Relaxed structures from a DFT study of N on Si's site at the intrinsic stacking fault on (111) in Si (Fd-3m)

They can include metastable forms, forms that only their symmetry keeps from distorting, and reference structures, such as a clean host or a free molecule. Many lattices were held, and may come from another functional. Learned potentials proposed many of the starting structures, and made any amorphous part.

A periodic cell with the fault and a point defect at one site (1 N and 191 Si atoms, charge +1), relaxed in r2SCAN:
192
Lattice="11.54 -6.6626 0 0 13.3252 0 0 0 25.1684" pbc="T T T"
Si -0.001 0.001 2.003
Si 5.776 -3.334 2.335
Si 9.618 -3.324 2.335
Si 3.851 -0.003 2.335
Si 7.693 0.001 2.331
Si 1.923 3.339 2.335
Si 5.764 3.329 2.335
Si 9.611 3.329 2.335
Si 0 6.671 2.335
Si 3.846 6.663 2.331
Si 7.688 6.66 2.335
Si 1.929 9.993 2.335
Si 1.888 -1.089 3.017
Si 0 2.182 3.018
Si 9.651 5.573 3.017
Si 7.699 -4.443 3.118
Si 5.775 -1.114 3.117
Si 9.618 -1.102 3.117
Si 3.842 2.219 3.118
Si 7.687 2.219 3.117
Si 5.765 5.549 3.117
Si 1.922 5.56 3.117
Si 0 8.891 3.118
Si 3.853 8.882 3.117
Si 1.886 -1.088 5.41
Si 0 2.178 5.411
Si 9.654 5.575 5.41
Si 7.694 -4.441 5.471
Si 5.768 -1.107 5.469
Si 9.615 -1.112 5.469
Si 3.846 2.222 5.471
Si 7.696 2.222 5.469
Si 1.925 5.55 5.469
Si 5.772 5.556 5.469
Si 0 8.885 5.471
Si 3.843 8.884 5.469
Si 9.62 -5.553 6.242
Si 3.823 -2.207 6.213
Si 1.92 1.109 6.243
Si 0 4.415 6.213
Si 7.717 4.456 6.213
Si 0 11.109 6.243
Si 7.691 -2.22 6.255
Si 5.771 1.114 6.255
Si 9.618 1.109 6.255
Si 3.849 4.442 6.255
Si 1.922 7.772 6.255
Si 5.769 7.776 6.255
Si 9.62 -5.554 8.603
Si 3.831 -2.212 8.582
Si 7.692 -2.22 8.609
Si 1.92 1.109 8.603
Si 5.77 1.112 8.609
Si 9.617 1.11 8.609
Si 0 4.425 8.583
Si 3.848 4.442 8.609
Si 7.708 4.451 8.582
Si 1.922 7.772 8.609
Si 5.769 7.775 8.609
Si 0 11.109 8.603
Si 5.759 -3.324 9.384
Si 9.617 -3.333 9.393
Si 0 0.001 9.399
Si 3.844 0.001 9.394
Si 7.693 0.001 9.399
Si 1.923 3.329 9.394
Si 5.781 3.338 9.383
Si 9.618 3.334 9.393
Si 0 6.65 9.384
Si 3.846 6.663 9.399
Si 7.696 6.664 9.393
Si 1.921 9.996 9.393
Si 5.765 -3.328 11.763
Si 9.618 -3.331 11.771
Si 0 0 11.773
Si 3.846 -0.001 11.771
Si 7.693 0 11.773
Si 1.921 3.332 11.771
Si 5.775 3.335 11.763
Si 9.615 3.333 11.771
Si 0 6.657 11.763
Si 3.846 6.663 11.773
Si 7.694 6.661 11.771
Si 1.924 9.996 11.771
Si 9.616 -5.552 12.564
Si 3.847 -2.221 12.572
Si 7.691 -2.222 12.56
Si 1.924 1.111 12.564
Si 5.769 1.114 12.56
Si 9.619 1.11 12.56
Si 0 4.443 12.572
Si 3.849 4.44 12.56
Si 7.692 4.442 12.572
Si 1.92 7.772 12.56
Si 5.77 7.776 12.56
Si 0 11.104 12.564
Si 9.616 -5.551 14.939
Si 7.693 -2.222 14.937
Si 1.924 1.111 14.939
Si 5.769 1.112 14.937
Si 9.618 1.111 14.937
Si 3.847 4.441 14.937
Si 1.922 7.774 14.937
Si 5.771 7.774 14.937
Si 0 11.104 14.939
Si 3.852 -2.224 14.952
Si 0 4.448 14.952
Si 7.688 4.439 14.952
Si 5.78 -3.336 15.743
Si 9.615 -3.33 15.731
Si 0 0.001 15.723
Si 3.848 0.002 15.731
Si 7.693 0.001 15.725
Si 1.925 3.332 15.731
Si 5.76 3.326 15.744
Si 9.617 3.33 15.731
Si 0 6.674 15.743
Si 3.847 6.663 15.725
Si 7.692 6.664 15.731
Si 1.923 9.993 15.731
Si 5.789 -3.342 18.108
Si 9.617 -3.328 18.089
Si 0 0.001 18.078
Si 3.848 -0.001 18.089
Si 7.693 0.001 18.082
Si 1.922 3.334 18.089
Si 5.751 3.321 18.109
Si 9.614 3.331 18.089
Si 0 6.685 18.109
Si 3.847 6.663 18.082
Si 7.692 6.661 18.089
Si 1.926 9.994 18.089
Si 7.72 -4.456 18.911
Si 1.923 -1.109 18.861
Si 5.774 -1.114 18.872
Si 9.618 -1.104 18.873
Si 0 2.221 18.861
Si 3.82 2.206 18.911
Si 7.688 2.22 18.872
Si 5.766 5.549 18.873
Si 1.922 5.559 18.872
Si 9.617 5.553 18.861
Si 0 8.915 18.911
Si 3.852 8.882 18.872
Si 1.925 -1.11 21.216
Si 5.774 -1.117 21.228
Si 9.621 -1.102 21.228
Si 0 2.224 21.216
Si 7.685 2.222 21.228
Si 5.766 5.546 21.228
Si 1.919 5.56 21.228
Si 9.615 5.552 21.216
Si 3.855 8.884 21.228
Si 7.731 -4.462 21.29
Si 3.81 2.201 21.29
Si 0 8.927 21.29
Si 3.848 -2.22 22.01
Si 7.705 -2.224 22.017
Si 5.761 1.104 22.017
Si 9.615 1.124 22.017
Si 0 4.444 22.01
Si 3.835 4.439 22.017
Si 7.693 4.442 22.01
Si 1.926 7.786 22.017
Si 5.78 7.767 22.017
Si 9.688 -5.592 22.078
Si 1.852 1.07 22.079
Si 0 11.187 22.078
Si 7.734 -2.262 24.364
Si 3.86 -2.228 24.363
Si 5.712 1.097 24.364
Si 9.633 1.168 24.364
Si 3.806 4.4 24.364
Si 7.68 4.435 24.363
Si 0 4.459 24.363
Si 1.907 7.831 24.364
Si 5.827 7.76 24.364
Si 9.881 -5.703 24.469
Si 1.658 0.958 24.47
Si 0 11.411 24.47
N 0 0.001 25.147
Si 9.686 -3.4 25.162
Si 5.788 -3.34 25.152
Si 3.75 -0.024 25.162
Si 7.693 0.001 25.151
Si 1.854 3.261 25.162
Si 5.753 3.322 25.152
Si 9.644 3.428 25.162
Si 7.789 6.639 25.162
Si 0 6.684 25.152
Si 3.847 6.664 25.151
Si 1.897 10.091 25.162

A periodic cell with the fault and a point defect at one site (1 N and 191 Si atoms, charge +1), relaxed in r2SCAN:
192
Lattice="11.54 -6.6626 0 0 13.3252 0 0 0 25.1684" pbc="T T T"
Si 9.615 -3.341 2.346
Si 3.837 -0.004 2.346
Si 7.688 -0.006 2.33
Si 11.533 0.007 2.344
Si 1.915 3.324 2.346
Si 9.608 3.328 2.335
Si 3.839 6.661 2.33
Si 7.686 6.657 2.335
Si 11.534 6.659 2.339
Si 1.914 9.997 2.346
Si 5.772 9.984 2.344
Si 5.747 3.318 2.354
Si 11.537 -4.453 3.139
Si 5.765 -1.117 3.118
Si 9.611 -1.116 3.118
Si 7.683 2.214 3.115
Si 11.53 2.23 3.141
Si 5.759 5.546 3.115
Si 9.61 5.548 3.12
Si 1.916 5.551 3.118
Si 3.839 8.881 3.119
Si 7.697 8.87 3.14
Si 1.912 12.217 3.139
Si 3.82 2.205 3.162
Si 11.53 -4.46 5.504
Si 5.763 -1.12 5.473
Si 9.607 -1.12 5.473
Si 3.796 2.191 5.538
Si 7.677 2.21 5.468
Si 11.523 2.236 5.506
Si 5.753 5.542 5.468
Si 9.605 5.545 5.479
Si 1.912 5.55 5.473
Si 3.834 8.879 5.473
Si 7.698 8.861 5.506
Si 1.903 12.214 5.504
Si 7.676 4.431 6.244
Si 7.686 -2.234 6.259
Si 11.533 -2.229 6.256
Si 5.755 1.099 6.26
Si 9.599 1.1 6.255
Si 3.83 4.434 6.26
Si 11.519 4.465 6.31
Si 9.627 7.743 6.31
Si 1.909 7.772 6.259
Si 5.753 7.762 6.255
Si 3.837 11.101 6.256
Si 1.862 1.074 6.381
Si 7.682 -2.234 8.611
Si 11.529 -2.229 8.606
Si 5.76 1.1 8.61
Si 9.596 1.09 8.604
Si 3.833 4.437 8.61
Si 7.673 4.429 8.592
Si 1.907 7.769 8.611
Si 5.742 7.764 8.603
Si 3.835 11.098 8.606
Si 11.505 4.457 8.688
Si 9.613 7.734 8.688
Si 1.816 1.048 8.796
Si 9.611 -3.344 9.391
Si 3.834 -0.005 9.397
Si 7.679 -0.019 9.402
Si 11.524 -0.008 9.392
Si 1.914 3.322 9.397
Si 5.754 3.321 9.387
Si 9.579 3.304 9.389
Si 7.652 6.642 9.389
Si 3.824 6.659 9.402
Si 1.91 9.995 9.391
Si 5.756 9.983 9.392
Si 11.403 6.583 9.782
N 11.102 6.41 11.608
Si 9.713 -3.468 11.746
Si 9.603 3.349 11.749
Si 7.703 6.641 11.749
Si 1.854 10.145 11.746
Si 7.73 -0.052 11.768
Si 3.888 -0.035 11.752
Si 11.538 0.011 11.758
Si 5.758 3.324 11.754
Si 1.915 3.383 11.752
Si 3.821 6.719 11.768
Si 5.78 9.986 11.758
Si 11.416 4.753 12.376
Si 9.825 7.509 12.376
Si 7.758 -2.313 12.554
Si 11.539 -2.209 12.576
Si 5.806 1.11 12.582
Si 9.631 1.128 12.567
Si 7.674 4.43 12.55
Si 3.865 4.473 12.582
Si 5.794 7.776 12.567
Si 1.877 7.874 12.554
Si 3.858 11.096 12.577
Si 2.217 1.279 12.673
Si 9.698 7.724 14.801
Si -0.001 11.199 14.801
Si 3.865 -2.221 14.939
Si 7.721 -2.227 14.92
Si 5.8 1.113 14.945
Si 9.645 1.136 14.931
Si 7.693 4.441 14.917
Si 0.009 4.458 14.939
Si 3.864 4.466 14.945
Si 1.933 7.8 14.92
Si 5.807 7.784 14.931
Si 1.98 1.143 14.984
Si 9.639 -3.373 15.666
Si 5.795 -3.324 15.724
Si 0.033 0.019 15.735
Si 3.892 -0.01 15.744
Si 7.73 0.002 15.717
Si 5.779 3.337 15.728
Si 1.938 3.375 15.744
Si 9.649 3.376 15.677
Si 0.019 6.68 15.724
Si 3.867 6.693 15.717
Si 7.749 6.668 15.677
Si 1.899 10.033 15.665
Si 9.631 -3.35 18.038
Si 9.642 3.352 18.044
Si 7.724 6.674 18.044
Si 1.914 10.015 18.038
Si 5.784 -3.325 18.076
Si 0.026 0.015 18.091
Si 3.864 0.004 18.096
Si 7.712 0.003 18.072
Si 1.936 3.344 18.096
Si 5.784 3.339 18.079
Si 0.013 6.671 18.076
Si 3.859 6.677 18.072
Si 9.632 -1.123 18.841
Si 7.718 2.233 18.843
Si 5.793 5.568 18.843
Si 3.844 8.903 18.841
Si 7.708 -4.44 18.852
Si 1.939 -1.108 18.87
Si 5.792 -1.107 18.868
Si 0.01 2.232 18.87
Si 3.862 2.23 18.868
Si 1.937 5.569 18.868
Si 9.633 5.561 18.855
Si 0.009 8.896 18.852
Si 7.702 -4.441 21.212
Si 1.931 -1.109 21.227
Si 5.781 -1.108 21.225
Si 9.626 -1.117 21.205
Si 0.006 2.227 21.227
Si 3.855 2.226 21.224
Si 7.706 2.227 21.206
Si 1.931 5.56 21.225
Si 5.782 5.56 21.206
Si 9.625 5.557 21.217
Si 0.005 8.89 21.211
Si 3.846 8.895 21.205
Si 9.622 -5.549 22.006
Si 3.855 -2.217 22.011
Si 7.704 -2.222 22.003
Si 1.93 1.114 22.007
Si 5.781 1.116 22.002
Si 9.624 1.109 21.992
Si 0.008 4.447 22.011
Si 3.857 4.449 22.002
Si 7.699 4.445 22.003
Si 1.928 7.783 22.003
Si 5.772 7.78 21.992
Si 0.005 11.107 22.006
Si 3.849 -2.222 24.372
Si 7.698 -2.225 24.363
Si 1.924 1.11 24.364
Si 5.771 1.11 24.362
Si 9.617 1.108 24.353
Si 0.001 4.444 24.371
Si 3.847 4.442 24.362
Si 7.688 4.439 24.366
Si 11.539 4.442 24.364
Si 1.922 7.779 24.362
Si 5.769 7.774 24.353
Si 9.616 7.772 24.363
Si 0 0 25.149
Si 7.695 -0.003 25.142
Si 9.615 3.329 25.145
Si 3.845 6.665 25.142
Si 7.69 6.662 25.144
Si 5.775 -3.335 25.152
Si 9.619 -3.335 25.155
Si 3.846 0.001 25.153
Si 1.924 3.33 25.153
Si 5.762 3.326 25.158
Si -0.001 6.669 25.152
Si 1.921 9.998 25.155

A periodic cell with the fault and a point defect at one site (1 N and 191 Si atoms, charge +1), relaxed in r2SCAN:
192
Lattice="11.54 -6.6626 0 0 13.3252 0 0 0 25.1684" pbc="T T T"
Si 5.786 -3.335 0
Si 0.004 6.679 0
Si 9.626 -3.325 2.344
Si 0.007 0.004 2.334
Si 3.857 -0.002 2.345
Si 7.703 0.004 2.334
Si 1.927 3.342 2.346
Si 5.785 3.341 2.333
Si 9.63 3.338 2.337
Si 3.855 6.67 2.334
Si 7.706 6.671 2.337
Si 1.933 9.999 2.344
Si 5.802 -3.341 2.367
Si 0.007 6.695 2.367
Si 1.927 -1.106 3.127
Si 5.787 -1.112 3.127
Si 9.627 -1.101 3.125
Si 0.005 2.222 3.127
Si 3.856 2.227 3.111
Si 7.706 2.226 3.116
Si 1.931 5.568 3.128
Si 5.78 5.561 3.116
Si 9.624 5.557 3.117
Si 3.86 8.888 3.125
Si 7.733 -4.454 3.176
Si 0.009 8.925 3.176
Si 1.931 -1.113 5.487
Si 5.796 -1.121 5.483
Si 9.63 -1.096 5.479
Si 0.002 2.229 5.487
Si 7.717 2.23 5.47
Si 3.903 2.253 5.472
Si 1.928 5.579 5.483
Si 5.791 5.568 5.47
Si 9.625 5.557 5.47
Si 3.866 8.888 5.479
Si 7.767 -4.468 5.559
Si 0.014 8.96 5.559
Si 1.945 1.122 6.207
Si 3.862 -2.216 6.257
Si 7.724 -2.229 6.281
Si 5.801 1.105 6.255
Si 9.637 1.126 6.27
Si 7.701 4.446 6.267
Si 0.012 4.452 6.257
Si 3.858 4.471 6.255
Si 1.932 7.804 6.281
Si 5.794 7.782 6.27
Si 11.531 4.55 6.39
Si 9.706 7.711 6.39
Si 2.243 1.294 8.494
Si 7.758 -2.303 8.628
Si 11.531 -2.211 8.602
Si 5.818 1.112 8.6
Si 9.629 1.13 8.615
Si 7.68 4.433 8.62
Si 3.873 4.481 8.601
Si 5.794 7.772 8.615
Si 1.885 7.869 8.629
Si 3.852 11.09 8.602
Si 11.421 4.757 8.801
Si 9.831 7.51 8.801
Si 9.708 -3.468 9.429
Si 3.899 -0.037 9.419
Si 7.734 -0.047 9.419
Si 5.766 3.328 9.418
Si 1.919 3.394 9.419
Si 9.607 3.354 9.422
Si 7.709 6.641 9.422
Si 0 6.675 9.412
Si 3.827 6.72 9.419
Si 5.781 9.986 9.412
Si 1.852 10.14 9.43
N 11.111 6.414 9.574
Si 11.405 6.583 11.403
Si 9.609 -3.344 11.783
Si 3.835 -0.004 11.775
Si 7.678 -0.018 11.783
Si 11.523 -0.008 11.778
Si 1.915 3.321 11.775
Si 5.759 3.324 11.784
Si 9.581 3.303 11.783
Si 7.652 6.643 11.782
Si 3.825 6.656 11.784
Si 1.91 9.992 11.783
Si 5.756 9.981 11.778
Si 1.817 1.048 12.383
Si 11.506 4.453 12.492
Si 9.611 7.735 12.492
Si 7.679 -2.237 12.57
Si 11.529 -2.23 12.566
Si 5.757 1.105 12.571
Si 9.598 1.09 12.577
Si 3.837 4.431 12.571
Si 7.676 4.43 12.583
Si 1.904 7.766 12.57
Si 5.744 7.764 12.577
Si 3.835 11.097 12.566
Si 1.87 1.078 14.817
Si 7.686 -2.233 14.939
Si 11.533 -2.225 14.934
Si 5.755 1.101 14.94
Si 9.604 1.102 14.944
Si 3.832 4.431 14.94
Si 7.677 4.431 14.948
Si 11.521 4.461 14.887
Si 9.625 7.745 14.887
Si 1.91 7.771 14.939
Si 5.758 7.764 14.944
Si 3.841 11.098 14.934
Si 9.612 -3.356 15.701
Si 3.807 0.003 15.683
Si 7.68 -0.011 15.729
Si 11.529 -0.006 15.729
Si 1.907 3.293 15.683
Si 5.755 3.321 15.731
Si 9.614 3.331 15.712
Si 3.832 6.654 15.729
Si 7.693 6.658 15.712
Si 11.53 6.656 15.714
Si 1.901 10 15.701
Si 5.761 9.986 15.728
Si 9.611 -3.346 18.064
Si 3.825 0.003 18.051
Si 7.685 -0.006 18.082
Si 11.533 -0.007 18.081
Si 1.916 3.309 18.052
Si 5.762 3.326 18.083
Si 9.616 3.329 18.071
Si 3.838 6.657 18.082
Si 7.692 6.662 18.071
Si 11.536 6.66 18.075
Si 1.909 9.995 18.064
Si 5.761 9.99 18.081
Si 11.535 -4.446 18.861
Si 5.752 -1.11 18.85
Si 9.61 -1.123 18.857
Si 3.837 2.214 18.859
Si 7.691 2.219 18.86
Si 11.535 2.216 18.861
Si 1.916 5.534 18.851
Si 9.613 5.549 18.858
Si 5.768 5.55 18.86
Si 3.833 8.882 18.857
Si 7.688 8.88 18.861
Si 1.918 12.211 18.861
Si 7.692 -4.442 21.218
Si 1.925 -1.112 21.222
Si 5.762 -1.11 21.213
Si 9.615 -1.116 21.217
Si 0 2.223 21.222
Si 3.843 2.218 21.217
Si 7.694 2.221 21.219
Si 1.92 5.545 21.213
Si 5.77 5.552 21.219
Si 9.617 5.552 21.218
Si -0.001 8.882 21.218
Si 3.841 8.884 21.217
Si 9.617 -5.551 22.004
Si 7.688 -2.221 22.001
Si 11.538 -2.219 22.015
Si 1.923 1.11 22.008
Si 5.768 1.11 22.002
Si 9.617 1.107 22.003
Si 3.845 4.44 22.002
Si 7.695 4.442 22.006
Si 1.921 7.768 22.001
Si 5.768 7.775 22.002
Si 0.001 11.104 22.004
Si 3.847 11.101 22.014
Si 9.621 -5.548 24.362
Si 3.857 -2.224 24.378
Si 7.696 -2.219 24.362
Si 1.927 1.113 24.366
Si 5.772 1.111 24.361
Si 9.621 1.113 24.362
Si 3.848 4.444 24.361
Si 7.7 4.446 24.366
Si 0.002 4.453 24.378
Si 1.926 7.775 24.362
Si 5.774 7.776 24.362
Si 0.006 11.106 24.361
Si 0.004 0.002 25.146
Si 7.698 0.002 25.146
Si 5.773 3.334 25.143
Si 9.624 3.333 25.148
Si 3.85 6.666 25.146
Si 7.699 6.669 25.148
Si 9.62 -3.328 25.153
Si 3.851 0.001 25.154
Si 1.926 3.335 25.154
Si 1.927 9.995 25.153

A periodic cell with the fault and a point defect at one site (1 N and 191 Si atoms, charge +1), relaxed in r2SCAN:
192
Lattice="11.54 -6.6626 0 0 13.3252 0 0 0 25.1684" pbc="T T T"
Si 9.631 -3.341 0.011
Si 5.753 3.321 0.011
Si 1.922 10.01 0.011
Si 5.772 -3.333 2.336
Si 0.002 0.001 2.348
Si 3.842 0.001 2.348
Si 7.694 -0.004 2.336
Si 1.922 3.326 2.348
Si 9.613 3.329 2.336
Si 0 6.664 2.336
Si 3.844 6.664 2.336
Si 7.69 6.659 2.336
Si 9.639 -3.347 2.381
Si 5.745 3.316 2.381
Si 1.922 10.02 2.381
Si 5.768 -1.112 3.119
Si 9.619 -1.111 3.125
Si 7.691 2.216 3.125
Si 11.536 2.222 3.125
Si 1.922 5.55 3.118
Si 5.765 5.552 3.125
Si 9.616 5.551 3.118
Si 3.848 8.885 3.125
Si 7.694 8.879 3.125
Si 1.922 -1.067 3.182
Si 0.037 2.197 3.182
Si 3.807 2.197 3.183
Si 5.762 -1.108 5.472
Si 9.609 -1.108 5.478
Si 7.698 2.222 5.477
Si 11.538 2.213 5.477
Si 1.922 5.544 5.471
Si 5.774 5.555 5.477
Si 9.621 5.554 5.471
Si 3.845 8.875 5.478
Si 7.686 8.886 5.477
Si 1.922 -1.07 5.574
Si 0.034 2.199 5.575
Si 3.811 2.2 5.575
Si 7.684 -2.218 6.253
Si 11.534 -2.22 6.256
Si 5.774 1.112 6.256
Si 9.616 1.109 6.268
Si 3.85 4.443 6.256
Si 7.699 4.445 6.253
Si 1.922 7.763 6.253
Si 5.769 7.773 6.267
Si 9.611 7.775 6.256
Si -0.001 11.098 6.256
Si 3.844 11.098 6.256
Si 1.922 1.109 6.591
Si 9.713 -5.527 8.596
Si 7.671 -2.211 8.601
Si 3.773 -2.15 8.596
N 1.922 1.109 8.621
Si 5.669 1.135 8.595
Si 9.615 1.11 8.617
Si 0.025 4.342 8.596
Si 3.818 4.342 8.595
Si 7.711 4.452 8.6
Si 1.921 7.748 8.6
Si 5.768 7.771 8.616
Si 0.07 11.176 8.596
Si 0.267 0.154 9.296
Si 3.577 0.154 9.296
Si 1.922 3.02 9.296
Si 5.727 -3.284 9.403
Si 9.597 -3.322 9.393
Si 7.629 0.011 9.402
Si 5.786 3.34 9.393
Si 9.657 3.379 9.403
Si 0.019 6.601 9.402
Si 3.824 6.601 9.402
Si 7.755 6.673 9.403
Si 1.922 9.972 9.393
Si 0.06 0.034 11.703
Si 3.784 0.035 11.702
Si 1.922 3.26 11.702
Si 5.76 -3.323 11.767
Si 9.606 -3.326 11.76
Si 7.679 0.002 11.767
Si 5.778 3.336 11.759
Si 9.624 3.34 11.767
Si 0.003 6.65 11.767
Si 3.841 6.649 11.767
Si 7.704 6.664 11.767
Si 1.922 9.983 11.76
Si 9.641 -5.553 12.523
Si 3.832 -2.199 12.523
Si 5.742 1.11 12.523
Si 0.012 4.418 12.523
Si 3.832 4.418 12.523
Si 0.011 11.126 12.523
Si 7.685 -2.218 12.561
Si 1.922 1.11 12.625
Si 9.615 1.109 12.55
Si 7.698 4.444 12.561
Si 1.922 7.765 12.56
Si 5.768 7.772 12.55
Si 9.629 -5.557 14.909
Si 3.842 -2.208 14.909
Si 7.693 -2.222 14.931
Si 5.756 1.106 14.909
Si 9.616 1.11 14.926
Si 0.009 4.432 14.909
Si 3.836 4.432 14.909
Si 7.691 4.44 14.931
Si 1.922 7.773 14.931
Si 5.769 7.773 14.925
Si 0.002 11.117 14.909
Si 1.922 1.11 14.983
Si 5.764 -3.328 15.71
Si 9.622 -3.335 15.705
Si 3.852 -0.004 15.734
Si 7.687 0.003 15.71
Si 1.923 3.338 15.734
Si 5.763 3.327 15.705
Si 9.621 3.335 15.71
Si 0 6.656 15.71
Si 3.846 6.656 15.71
Si 7.698 6.665 15.71
Si 11.534 6.659 15.735
Si 1.922 10.001 15.705
Si 5.766 -3.33 18.07
Si 9.618 -3.333 18.066
Si 3.85 -0.003 18.089
Si 7.689 0.001 18.071
Si 11.539 -0.004 18.071
Si 1.922 3.336 18.089
Si 5.767 3.329 18.066
Si 9.619 3.332 18.071
Si 3.845 6.658 18.071
Si 7.696 6.664 18.071
Si 11.535 6.659 18.089
Si 1.923 9.996 18.066
Si 7.693 -4.44 18.855
Si 11.538 -4.442 18.865
Si 5.773 -1.114 18.871
Si 9.614 -1.112 18.855
Si 3.847 2.221 18.864
Si 7.692 2.222 18.855
Si 9.611 5.549 18.871
Si 1.922 5.557 18.871
Si 5.771 5.55 18.855
Si 0.001 8.882 18.855
Si 3.844 8.882 18.855
Si 1.922 12.212 18.865
Si 7.694 -4.442 21.217
Si 11.538 -4.442 21.223
Si 5.774 -1.115 21.232
Si 9.616 -1.113 21.217
Si 3.847 2.22 21.222
Si 7.691 2.22 21.217
Si 5.769 5.55 21.217
Si 9.611 5.548 21.232
Si 1.922 5.557 21.232
Si 0 8.883 21.217
Si 3.845 8.883 21.217
Si 1.922 12.213 21.223
Si 9.615 -5.552 22.01
Si 7.7 -2.226 22.016
Si 11.538 -2.222 22.011
Si 1.922 1.109 22.005
Si 5.769 1.11 22.01
Si 9.616 1.11 22.001
Si 3.846 4.441 22.01
Si 7.685 4.437 22.017
Si 1.923 7.781 22.016
Si 5.769 7.772 22.001
Si -0.001 11.103 22.01
Si 3.845 11.103 22.01
Si 3.845 -2.221 24.371
Si 7.704 -2.229 24.379
Si 1.922 1.109 24.363
Si 5.767 1.108 24.371
Si 9.615 1.109 24.36
Si 0 4.439 24.371
Si 3.844 4.44 24.371
Si 7.68 4.433 24.38
Si 1.922 7.786 24.379
Si 5.769 7.771 24.36
Si 9.617 7.771 24.371
Si -0.001 11.104 24.371
Si 7.694 -0.003 25.149
Si 9.613 3.329 25.149
Si -0.001 6.663 25.149
Si 3.845 6.664 25.149
Si 7.69 6.66 25.149
Si 5.771 9.992 25.148
Si 0.003 0.001 25.154
Si 3.842 0 25.155
Si 1.922 3.326 25.155
